Relaxed point defects in CdCuAlTe3 (I-42d)

Each is one defect in a periodic cell, named by the atoms that it adds and removes. Nearby atoms may have rearranged, and its site needn't be the most stable one. Unless it was free, the lattice is the bulk crystal's, which may come from another functional.

Cd in place of one Te atom (Al16Cd17Cu16Te47, charge -4), relaxed in r2SCAN+rVV10:
96
Lattice="0 12.2996 0 12.2996 6.1498 0 3.0749 -3.0749 -18.637" pbc="T T T"
Cd 3.159 2.984 -18.577
Cd 8.677 9.703 -18.603
Cd 12.234 6.242 -18.545
Cd 6.704 -0.484 -18.392
Te 10.531 7.82 -17.004
Te 4.743 1.426 -16.929
Te 10.829 1.63 -16.917
Te 7.713 4.629 -16.883
Te 13.958 4.717 -16.888
Te 4.474 7.589 -16.878
Te 13.813 10.706 -16.902
Cd 8.08 10.866 -16.238
Al 6.169 9.318 -15.677
Al 6.124 3.069 -15.477
Al 12.395 3.149 -15.497
Cu 9.223 6.211 -15.464
Al 12.159 9.208 -15.504
Cu 3.156 0.083 -15.418
Cu 2.979 6.087 -15.439
Cu 9.457 12.658 -15.259
Te 4.539 4.599 -13.986
Te 10.719 4.637 -14.032
Te 7.638 7.644 -13.996
Te 13.839 7.724 -14.033
Te 4.481 10.731 -13.954
Te 10.695 10.828 -13.963
Te 13.86 13.82 -13.974
Te 7.718 1.635 -13.904
Al 6.119 -0.046 -12.596
Cu 3.059 3.051 -12.555
Al 12.28 6.175 -12.56
Cu 9.167 9.204 -12.624
Cu 9.274 3.138 -12.51
Al 6.157 6.118 -12.511
Cu 3.007 9.223 -12.517
Al 12.348 12.227 -12.47
Te 4.577 1.521 -11.121
Te 13.797 4.603 -11.079
Te 4.539 7.687 -11.102
Te 10.699 7.729 -11.127
Te 7.697 10.729 -11.119
Te 10.74 13.843 -11.097
Te 7.704 4.575 -11.021
Te 13.941 10.698 -11
Cd 6.114 9.217 -9.375
Cd 9.207 12.286 -9.356
Cd 3.06 -0.005 -9.347
Cd 6.132 3.008 -9.327
Cd 3.127 6.139 -9.266
Cd 9.217 6.179 -9.329
Cd 12.296 9.177 -9.329
Cd 12.253 15.374 -9.312
Te 1.508 7.657 -7.562
Te 7.636 7.672 -7.577
Te 4.62 10.789 -7.568
Te 10.768 10.773 -7.578
Te 1.512 1.476 -7.537
Te 4.652 4.581 -7.528
Te 10.754 4.651 -7.544
Te 7.676 13.776 -7.537
Al 3.066 3.046 -6.091
Cu 6.176 6.114 -6.132
Cu 12.297 6.116 -6.086
Al 3.074 9.211 -6.123
Al 9.205 9.216 -6.131
Cu 6.139 12.277 -6.096
Cu 12.298 12.273 -6.131
Al 9.228 15.363 -6.114
Te 1.502 4.634 -4.661
Te 7.708 4.664 -4.671
Te 4.588 7.562 -4.719
Te 10.744 7.63 -4.68
Te 7.685 10.793 -4.659
Te 10.787 13.779 -4.675
Te 4.615 1.471 -4.641
Te 1.547 10.803 -4.643
Al 6.175 3.091 -3.183
Cu 3.067 6.107 -3.23
Cu 9.229 6.144 -3.203
Al 6.122 9.161 -3.222
Al 12.299 9.169 -3.162
Cu 3.062 12.29 -3.16
Cu 9.248 12.279 -3.226
Al 12.317 15.355 -3.172
Te 4.547 4.584 -1.792
Te 1.576 7.636 -1.761
Te 7.726 7.669 -1.759
Te 4.66 10.765 -1.799
Te 10.762 10.784 -1.763
Te 7.683 13.752 -1.819
Te 10.756 16.933 -1.765
Te 1.624 1.596 -1.725
Cd 6.089 6.121 -0.059
Cd 0.066 0.031 -0.028
Cd 3.086 9.293 -0.005
Cd 9.179 15.312 -0.04

Cd in place of one Al atom (Al15Cd17Cu16Te48, charge -1), relaxed in r2SCAN+rVV10:
96
Lattice="0 12.2996 0 12.2996 6.1498 0 3.0749 -3.0749 -18.637" pbc="T T T"
Cd 6.147 -0.002 -18.606
Cd 12.326 6.155 -18.622
Cd 12.273 12.292 -18.621
Te 4.571 1.536 -16.868
Te 10.721 1.526 -16.859
Te 7.714 4.631 -16.881
Te 13.876 4.618 -16.859
Te 4.583 7.671 -16.876
Te 10.732 7.669 -16.873
Te 7.723 10.761 -16.865
Te 13.868 10.778 -16.871
Cu 3.081 -0.004 -15.428
Al 6.146 3.084 -15.45
Al 12.297 3.073 -15.435
Cu 9.223 6.147 -15.434
Cu 3.07 6.158 -15.431
Al 6.147 9.219 -15.438
Al 12.303 9.22 -15.449
Cu 9.219 12.296 -15.426
Te 7.729 1.539 -13.997
Te 4.567 4.628 -13.991
Te 10.709 4.618 -13.981
Te 7.739 7.679 -13.984
Te 13.884 7.673 -13.992
Te 4.562 10.761 -13.976
Te 10.716 10.758 -13.993
Te 13.888 13.836 -13.976
Cu 3.076 3.076 -12.579
Cu 9.203 3.084 -12.557
Cu 9.241 9.212 -12.553
Al 6.153 0.004 -12.516
Al 12.302 6.145 -12.507
Al 6.148 6.154 -12.506
Cu 3.075 9.223 -12.527
Al 12.295 12.294 -12.517
Te 4.585 1.58 -11.122
Te 7.713 4.593 -11.087
Te 13.864 4.596 -11.081
Te 4.583 7.7 -11.082
Te 10.733 7.701 -11.087
Te 7.739 10.744 -11.123
Te 13.86 10.715 -11.121
Te 10.705 13.853 -11.126
Cd 3.104 0.014 -9.331
Cd 6.144 3.067 -9.313
Cd 3.047 6.129 -9.333
Cd 9.226 6.145 -9.308
Cd 12.302 9.226 -9.313
Cd 6.158 9.256 -9.337
Cd 9.225 12.298 -9.326
Cd 12.285 15.34 -9.339
Te 1.523 1.51 -7.554
Te 4.633 4.642 -7.554
Te 10.812 4.659 -7.561
Te 1.405 7.545 -7.644
Te 7.644 7.642 -7.565
Te 10.737 10.757 -7.554
Te 4.744 10.903 -7.642
Te 7.718 13.846 -7.553
Al 3.076 3.079 -6.126
Cu 6.182 6.109 -6.094
Cu 12.27 6.202 -6.091
Cd 3.071 9.225 -6.136
Al 9.17 9.218 -6.123
Cu 12.262 12.251 -6.115
Cu 6.19 12.353 -6.116
Al 9.281 15.387 -6.12
Te 4.614 1.487 -4.66
Te 7.72 4.642 -4.652
Te 1.538 4.665 -4.657
Te 10.728 7.665 -4.652
Te 4.703 7.536 -4.582
Te 7.666 10.819 -4.649
Te 1.448 10.916 -4.582
Te 10.787 13.785 -4.65
Al 6.159 3.066 -3.2
Cu 3.09 6.12 -3.188
Cu 9.225 6.153 -3.203
Al 6.154 9.182 -3.192
Al 12.292 9.237 -3.199
Cu 3.066 12.331 -3.193
Cu 9.226 12.305 -3.229
Al 12.298 15.42 -3.19
Te 1.562 7.667 -1.786
Te 4.589 10.782 -1.785
Te 10.74 10.805 -1.766
Te 7.706 13.794 -1.764
Te 1.547 1.54 -1.745
Te 4.603 4.605 -1.739
Te 7.74 7.665 -1.733
Te 10.709 16.935 -1.733
Cd 12.295 6.147 -0.014
Cd 0.009 6.169 -0.02
Cd 6.155 6.152 -0.012
Cd 3.072 9.228 -0.018
Cd 6.137 12.278 -0.017

Al in place of one Te atom (Al17Cd16Cu16Te47, charge +3), relaxed in r2SCAN+rVV10:
96
Lattice="0 12.2996 0 12.2996 6.1498 0 3.0749 -3.0749 -18.637" pbc="T T T"
Cd 3.074 -3.038 -18.629
Cd 6.113 6.168 -18.598
Cd 12.238 6.191 -18.615
Te 10.776 1.556 -16.959
Te 4.631 1.412 -16.876
Te 7.706 4.617 -16.882
Te 13.843 4.67 -16.879
Te 13.934 10.725 -16.888
Te 4.6 7.74 -16.827
Te 10.609 7.728 -16.849
Al 7.459 11.406 -16.23
Al 6.094 3.102 -15.491
Al 12.304 3.104 -15.451
Al 12.295 9.231 -15.483
Cu 3.062 0 -15.396
Cu 9.172 6.134 -15.407
Cu 3.079 6.152 -15.431
Al 6.12 9.233 -15.297
Cu 9.441 12.511 -15.293
Te 7.628 1.453 -14.007
Te 4.531 4.596 -13.984
Te 10.686 4.603 -13.999
Te 13.843 7.686 -13.995
Te 10.657 10.708 -13.989
Te 13.859 13.817 -14.006
Te 7.731 7.663 -13.937
Te 4.459 10.747 -13.888
Cu 9.238 3.018 -12.576
Cu 3.027 3.067 -12.545
Al 6.122 6.105 -12.494
Al 12.268 6.142 -12.509
Cu 2.983 9.147 -12.465
Cu 9.204 9.187 -12.494
Al 12.266 12.296 -12.519
Al 6.072 12.233 -12.392
Te 4.545 1.584 -11.073
Te 7.707 4.511 -11.134
Te 13.855 4.601 -11.081
Te 4.576 7.681 -11.076
Te 10.72 7.691 -11.068
Te 7.718 10.72 -11.053
Te 13.823 10.73 -11.108
Te 10.712 13.835 -11.091
Cd 3.083 -0.011 -9.29
Cd 6.14 3.064 -9.289
Cd 3.034 6.125 -9.321
Cd 9.209 6.091 -9.34
Cd 6.143 9.195 -9.291
Cd 12.286 9.211 -9.303
Cd 9.226 12.288 -9.281
Cd 12.291 15.356 -9.319
Te 1.516 1.504 -7.554
Te 10.794 4.637 -7.56
Te 4.628 4.655 -7.557
Te 7.69 7.637 -7.561
Te 1.509 7.65 -7.55
Te 4.638 10.775 -7.541
Te 10.789 10.784 -7.532
Te 7.668 13.805 -7.542
Al 3.069 3.079 -6.14
Cu 6.15 6.165 -6.123
Cu 12.295 6.156 -6.115
Al 3.058 9.225 -6.124
Al 9.228 9.215 -6.113
Cu 6.146 12.303 -6.11
Cu 12.292 12.308 -6.097
Al 9.229 15.379 -6.133
Te 4.605 1.485 -4.676
Te 1.539 4.668 -4.657
Te 7.703 4.695 -4.683
Te 4.617 7.633 -4.665
Te 1.529 10.823 -4.662
Te 7.679 10.822 -4.66
Te 10.765 13.792 -4.654
Te 10.786 7.631 -4.647
Al 6.135 3.111 -3.268
Cu 3.048 6.185 -3.233
Cu 9.227 6.171 -3.22
Al 6.127 9.244 -3.202
Al 12.312 9.23 -3.178
Cu 3.031 12.345 -3.23
Cu 9.213 12.317 -3.222
Al 12.295 15.393 -3.192
Te 4.597 4.682 -1.814
Te 1.559 7.675 -1.751
Te 7.711 7.695 -1.784
Te 4.517 10.811 -1.777
Te 10.709 10.783 -1.775
Te 7.746 13.912 -1.81
Te 10.758 16.983 -1.766
Te 1.616 1.548 -1.703
Cd 6.315 12.206 -0.238
Cd 0.03 6.073 -0.057
Cd 6.139 6.196 -0.056
Cd 3.296 3.038 -0.008
Cd 9.338 15.361 -0.002

Al in place of one Te atom (Al17Cd16Cu16Te47, charge -3), loosely relaxed in r2SCAN+rVV10:
96
Lattice="0 12.2996 0 12.2996 6.1498 0 3.0749 -3.0749 -18.637" pbc="T T T"
Cd 3.078 3.069 -18.591
Cd 12.306 6.146 -18.59
Cd 6.408 -0.453 -18.363
Cd 8.768 9.462 -18.427
Te 4.634 1.529 -16.911
Te 10.777 1.591 -16.872
Te 7.723 4.637 -16.879
Te 13.973 4.66 -16.883
Te 4.581 7.656 -16.863
Te 10.701 7.686 -16.943
Te 13.808 10.785 -16.877
Al 8.002 10.998 -16.569
Al 6.308 9.418 -15.72
Al 6.119 3.089 -15.471
Al 12.369 3.126 -15.491
Cu 3.053 6.141 -15.452
Al 12.235 9.195 -15.481
Cu 3.147 0.061 -15.41
Cu 9.244 6.179 -15.433
Cu 9.318 12.468 -15.339
Te 4.549 4.625 -13.97
Te 10.73 4.614 -13.999
Te 7.687 7.674 -14.018
Te 13.881 7.708 -13.994
Te 4.544 10.734 -13.984
Te 10.714 10.79 -13.966
Te 13.888 13.833 -13.98
Te 7.723 1.618 -13.931
Al 6.122 -0.021 -12.59
Cu 9.192 9.194 -12.597
Cu 3.081 3.066 -12.533
Cu 9.249 3.119 -12.507
Al 6.183 6.157 -12.54
Al 12.294 6.168 -12.546
Cu 3.055 9.239 -12.539
Al 12.333 12.255 -12.514
Te 4.586 1.533 -11.091
Te 13.832 4.597 -11.086
Te 4.576 7.703 -11.102
Te 10.721 7.72 -11.103
Te 7.707 10.741 -11.126
Te 10.744 13.837 -11.099
Te 7.707 4.593 -11.042
Te 13.909 10.731 -11.039
Cd 6.135 9.238 -9.362
Cd 9.212 12.282 -9.355
Cd 3.061 -0.005 -9.336
Cd 6.15 3.036 -9.321
Cd 3.127 6.151 -9.302
Cd 9.225 6.168 -9.324
Cd 12.301 9.206 -9.33
Cd 12.279 15.369 -9.327
Te 10.765 4.637 -7.552
Te 1.526 7.657 -7.566
Te 7.647 7.669 -7.571
Te 4.62 10.786 -7.558
Te 10.769 10.779 -7.567
Te 1.513 1.495 -7.543
Te 4.641 4.604 -7.537
Te 7.683 13.783 -7.543
Al 3.071 3.056 -6.097
Cu 6.163 6.133 -6.116
Cu 12.282 6.141 -6.098
Al 3.074 9.216 -6.112
Al 9.206 9.219 -6.126
Cu 6.142 12.286 -6.101
Cu 12.297 12.294 -6.129
Al 9.221 15.368 -6.107
Te 4.616 1.477 -4.655
Te 1.516 4.653 -4.67
Te 7.685 4.653 -4.657
Te 4.608 7.601 -4.682
Te 10.737 7.632 -4.668
Te 1.526 10.804 -4.661
Te 7.683 10.795 -4.657
Te 10.773 13.778 -4.668
Cu 3.085 6.116 -3.215
Cu 9.217 6.139 -3.199
Al 6.138 9.19 -3.187
Al 12.291 9.201 -3.179
Cu 3.066 12.279 -3.205
Cu 9.22 12.31 -3.213
Al 12.298 15.363 -3.174
Al 6.152 3.076 -3.147
Te 1.571 1.54 -1.788
Te 4.507 4.55 -1.761
Te 1.558 7.641 -1.773
Te 4.629 10.775 -1.795
Te 10.743 10.787 -1.768
Te 7.621 13.71 -1.774
Te 10.72 16.908 -1.753
Te 7.695 7.634 -1.743
Cd 6.058 6.075 -0.031
Cd 3.077 9.266 -0.008
Cd 0.066 12.271 -0.033
Cd 9.106 15.307 -0.035

Al in place of one Te atom (Al17Cd16Cu16Te47, charge -2, atomic moments summing to 0.4 μB), relaxed in r2SCAN+rVV10:
96
Lattice="0 12.2996 0 12.2996 6.1498 0 3.0749 -3.0749 -18.637" pbc="T T T"
Cd 3.086 -3.067 -18.635
Cd 6.565 -0.544 -18.569
Cd 3.163 2.959 -18.564
Cd 6.132 6.187 -18.624
Cd 12.184 6.236 -18.566
Cd 8.773 9.687 -18.618
Te 4.774 1.369 -16.954
Te 10.553 7.844 -16.967
Te 10.801 1.565 -16.879
Te 7.722 4.63 -16.882
Te 13.894 4.719 -16.899
Te 4.539 7.657 -16.856
Te 13.869 10.722 -16.888
Al 7.927 10.929 -16.47
Al 6.215 9.334 -15.582
Al 6.157 3.035 -15.483
Al 12.355 3.133 -15.482
Cu 9.229 6.21 -15.463
Al 12.225 9.216 -15.481
Cu 3.155 0.05 -15.439
Cu 3.046 6.118 -15.442
Cu 9.339 12.407 -15.378
Te 4.563 4.583 -14.002
Te 10.714 4.644 -14.021
Te 7.684 7.659 -13.981
Te 13.876 7.7 -14.028
Te 4.524 10.74 -13.955
Te 13.888 13.833 -13.99
Te 7.765 1.58 -13.942
Te 10.737 10.797 -13.938
Al 6.137 -0.014 -12.566
Cu 3.072 3.057 -12.556
Al 12.3 6.166 -12.55
Cu 9.199 9.205 -12.58
Cu 9.255 3.124 -12.525
Al 6.158 6.123 -12.529
Cu 3.044 9.219 -12.523
Al 12.343 12.281 -12.49
Te 4.581 1.542 -11.096
Te 7.712 4.585 -11.052
Te 13.835 4.599 -11.086
Te 4.572 7.687 -11.098
Te 10.732 7.719 -11.107
Te 7.712 10.742 -11.111
Te 13.913 10.725 -11.051
Te 10.745 13.858 -11.091
Cd 6.136 9.229 -9.359
Cd 3.07 -0.007 -9.332
Cd 6.144 3.046 -9.317
Cd 3.115 6.141 -9.296
Cd 9.228 6.168 -9.331
Cd 12.305 9.212 -9.326
Cd 9.22 12.295 -9.347
Cd 12.287 15.376 -9.313
Te 10.764 4.642 -7.552
Te 1.519 7.646 -7.561
Te 7.653 7.667 -7.572
Te 4.621 10.777 -7.557
Te 10.769 10.782 -7.566
Te 1.515 1.494 -7.545
Te 4.638 4.613 -7.527
Te 7.676 13.787 -7.543
Al 3.065 3.058 -6.097
Cu 12.283 6.144 -6.099
Cu 6.15 6.157 -6.111
Al 3.068 9.21 -6.115
Al 9.208 9.221 -6.128
Cu 6.138 12.287 -6.101
Cu 12.29 12.293 -6.118
Al 9.221 15.37 -6.112
Te 1.512 4.655 -4.658
Te 7.692 4.678 -4.669
Te 4.604 7.616 -4.656
Te 10.741 7.636 -4.663
Te 1.521 10.794 -4.661
Te 7.678 10.797 -4.655
Te 10.764 13.777 -4.658
Te 4.612 1.476 -4.648
Al 6.162 3.098 -3.186
Cu 3.068 6.126 -3.205
Cu 9.217 6.154 -3.194
Al 6.135 9.208 -3.171
Al 12.275 9.214 -3.171
Cu 3.06 12.268 -3.208
Cu 9.233 12.278 -3.214
Al 12.298 15.356 -3.165
Te 1.542 1.51 -1.792
Te 4.539 4.575 -1.765
Te 4.609 10.786 -1.763
Te 7.68 13.773 -1.8
Te 10.73 16.924 -1.756
Te 1.551 7.634 -1.745
Te 7.692 7.649 -1.736
Te 10.732 10.786 -1.735
Cd 6.093 6.084 -0.015
Cd 9.197 15.311 -0.009

Al in place of one Cu atom (Al17Cd16Cu15Te48, charge +2), relaxed in r2SCAN+rVV10:
96
Lattice="0 12.2996 0 12.2996 6.1498 0 3.0749 -3.0749 -18.637" pbc="T T T"
Te 4.577 1.501 -16.875
Te 10.736 1.506 -16.867
Te 7.718 4.62 -16.876
Te 13.869 4.639 -16.906
Te 4.58 7.657 -16.909
Te 10.73 7.677 -16.875
Te 7.712 10.791 -16.867
Te 13.873 10.796 -16.877
Cu 3.028 0.016 -15.452
Al 6.15 3.059 -15.471
Al 12.255 3.141 -15.517
Cu 3.123 6.13 -15.455
Cu 9.226 6.147 -15.451
Al 6.192 9.155 -15.517
Al 12.301 9.237 -15.472
Cu 9.223 12.299 -15.421
Te 7.73 1.525 -13.983
Te 4.557 4.592 -13.991
Te 10.686 4.603 -13.982
Te 7.765 7.692 -13.986
Te 13.892 7.702 -13.991
Te 4.585 10.784 -14.027
Te 10.72 10.77 -13.984
Te 13.865 13.812 -14.029
Al 6.183 6.115 -12.594
Al 12.266 6.183 -12.59
Cu 3.078 3.069 -12.539
Cu 9.187 3.081 -12.537
Al 3.075 9.222 -12.508
Cu 9.26 9.216 -12.535
Al 12.265 12.26 -12.45
Al 6.185 0.033 -12.449
Te 4.575 1.564 -11.081
Te 7.695 4.608 -11.085
Te 10.751 7.688 -11.083
Te 7.739 10.729 -11.093
Te 13.874 10.724 -11.086
Te 10.711 13.866 -11.095
Te 13.833 4.621 -11.035
Te 4.614 7.671 -11.033
Cd 6.156 3.076 -9.297
Cd 9.225 6.146 -9.311
Cd 12.292 9.219 -9.296
Cd 9.226 12.298 -9.288
Cd 3.15 0.046 -9.241
Cd 2.997 6.093 -9.243
Cd 6.208 9.302 -9.247
Cd 12.236 15.288 -9.241
Te 7.672 7.648 -7.551
Te 1.513 1.508 -7.543
Te 4.642 4.644 -7.545
Te 10.78 4.651 -7.547
Te 1.521 7.658 -7.508
Te 4.635 10.788 -7.512
Te 10.782 10.788 -7.546
Te 7.67 13.811 -7.546
Al 3.077 3.078 -6.108
Cu 6.146 6.16 -6.099
Cu 12.297 6.153 -6.097
Al 3.077 9.226 -6.072
Al 9.222 9.227 -6.109
Cu 6.158 12.315 -6.091
Cu 12.288 12.29 -6.089
Al 9.223 15.379 -6.108
Te 4.616 1.49 -4.657
Te 1.538 4.666 -4.658
Te 7.683 4.674 -4.662
Te 10.762 7.636 -4.66
Te 7.689 10.82 -4.656
Te 10.76 13.785 -4.659
Te 4.619 7.629 -4.643
Te 1.53 10.823 -4.65
Al 6.153 3.079 -3.195
Cu 3.077 6.142 -3.214
Cu 9.222 6.157 -3.224
Al 6.156 9.23 -3.189
Al 12.298 9.227 -3.197
Cu 3.08 12.304 -3.221
Cu 9.223 12.307 -3.217
Al 12.298 15.37 -3.193
Te 1.561 1.508 -1.78
Te 4.597 4.642 -1.766
Te 1.554 7.645 -1.775
Te 7.711 7.656 -1.77
Te 4.591 10.796 -1.773
Te 10.745 10.803 -1.777
Te 7.704 13.806 -1.77
Te 10.732 16.941 -1.782
Cd 3.07 3.074 -0.029
Cd 6.157 6.148 -0.015
Cd 12.296 6.147 -0.048
Cd 3.092 9.199 -0.038
Cd 9.211 9.253 -0.036
Cd 6.143 12.303 -0.014
Cd 12.299 12.297 -0.01
Cd 9.225 15.374 -0.029

Al in place of one Cu atom (Al17Cd16Cu15Te48, charge +1, atomic moments summing to 0.4 μB), loosely relaxed in r2SCAN+rVV10:
96
Lattice="0 12.2996 0 12.2996 6.1498 0 3.0749 -3.0749 -18.637" pbc="T T T"
Cd 12.316 6.129 -18.628
Cd 6.116 6.179 -18.629
Te 4.583 1.525 -16.871
Te 10.721 1.514 -16.888
Te 7.707 4.647 -16.888
Te 10.728 7.648 -16.881
Te 7.725 10.789 -16.888
Te 13.854 10.771 -16.87
Te 13.888 4.606 -16.832
Te 4.552 7.694 -16.825
Al 6.157 3.086 -15.459
Al 12.258 3.072 -15.465
Al 6.184 9.231 -15.46
Al 12.281 9.21 -15.46
Cu 3.07 0.018 -15.427
Cu 3.065 6.131 -15.421
Cu 9.221 6.142 -15.434
Cu 9.225 12.298 -15.434
Te 7.84 1.634 -14.012
Te 4.546 4.597 -13.978
Te 10.723 4.628 -13.978
Te 7.723 7.663 -13.981
Te 13.898 7.697 -13.985
Te 10.607 10.664 -14.006
Te 4.764 10.97 -13.996
Te 13.672 13.631 -14.002
Al 3.099 9.199 -12.762
Al 6.305 0.15 -12.489
Cu 3.072 3.067 -12.527
Cu 9.25 3.139 -12.512
Al 6.141 6.129 -12.542
Al 12.312 6.161 -12.55
Cu 9.193 9.158 -12.512
Al 12.129 12.161 -12.489
Te 4.605 1.577 -11.087
Te 7.703 4.619 -11.072
Te 13.899 4.57 -11.079
Te 10.754 7.674 -11.081
Te 13.835 10.727 -11.102
Te 7.743 10.753 -11.09
Te 10.7 13.851 -11.082
Te 4.576 7.705 -11.042
Cd 3.152 0.023 -9.294
Cd 6.152 3.085 -9.296
Cd 2.993 6.1 -9.286
Cd 9.234 6.145 -9.301
Cd 12.303 9.211 -9.303
Cd 6.201 9.289 -9.278
Cd 9.228 12.293 -9.288
Cd 12.272 15.31 -9.292
Te 1.53 1.494 -7.56
Te 4.623 4.649 -7.551
Te 10.789 4.63 -7.556
Te 10.791 10.783 -7.552
Te 7.67 13.812 -7.55
Te 1.521 7.663 -7.527
Te 7.681 7.663 -7.547
Te 4.636 10.785 -7.529
Al 3.072 3.073 -6.113
Cu 12.302 6.145 -6.116
Cu 6.145 6.162 -6.113
Al 3.079 9.224 -6.091
Al 9.234 9.23 -6.105
Cu 6.155 12.311 -6.103
Cu 12.292 12.294 -6.105
Al 9.223 15.375 -6.111
Te 4.614 1.486 -4.66
Te 1.535 4.666 -4.659
Te 7.684 4.674 -4.665
Te 10.774 7.63 -4.665
Te 1.534 10.82 -4.656
Te 7.69 10.821 -4.655
Te 10.765 13.783 -4.661
Te 4.623 7.634 -4.65
Al 6.151 3.08 -3.196
Cu 3.069 6.158 -3.215
Cu 9.229 6.156 -3.219
Al 6.157 9.232 -3.182
Al 12.3 9.224 -3.192
Cu 3.076 12.305 -3.215
Cu 9.231 12.305 -3.211
Al 12.297 15.375 -3.194
Te 1.558 1.506 -1.767
Te 4.584 4.642 -1.774
Te 1.555 7.664 -1.764
Te 7.717 7.656 -1.764
Te 4.585 10.794 -1.761
Te 10.739 10.782 -1.761
Te 7.713 13.813 -1.773
Te 10.742 16.944 -1.767
Cd 3.068 3.078 -0.01
Cd 6.135 6.154 -0.019
Cd 12.299 6.15 -0.012
Cd 6.161 12.3 -0.016
Cd 12.294 12.302 -0.01
Cd 9.228 15.374 -0.01
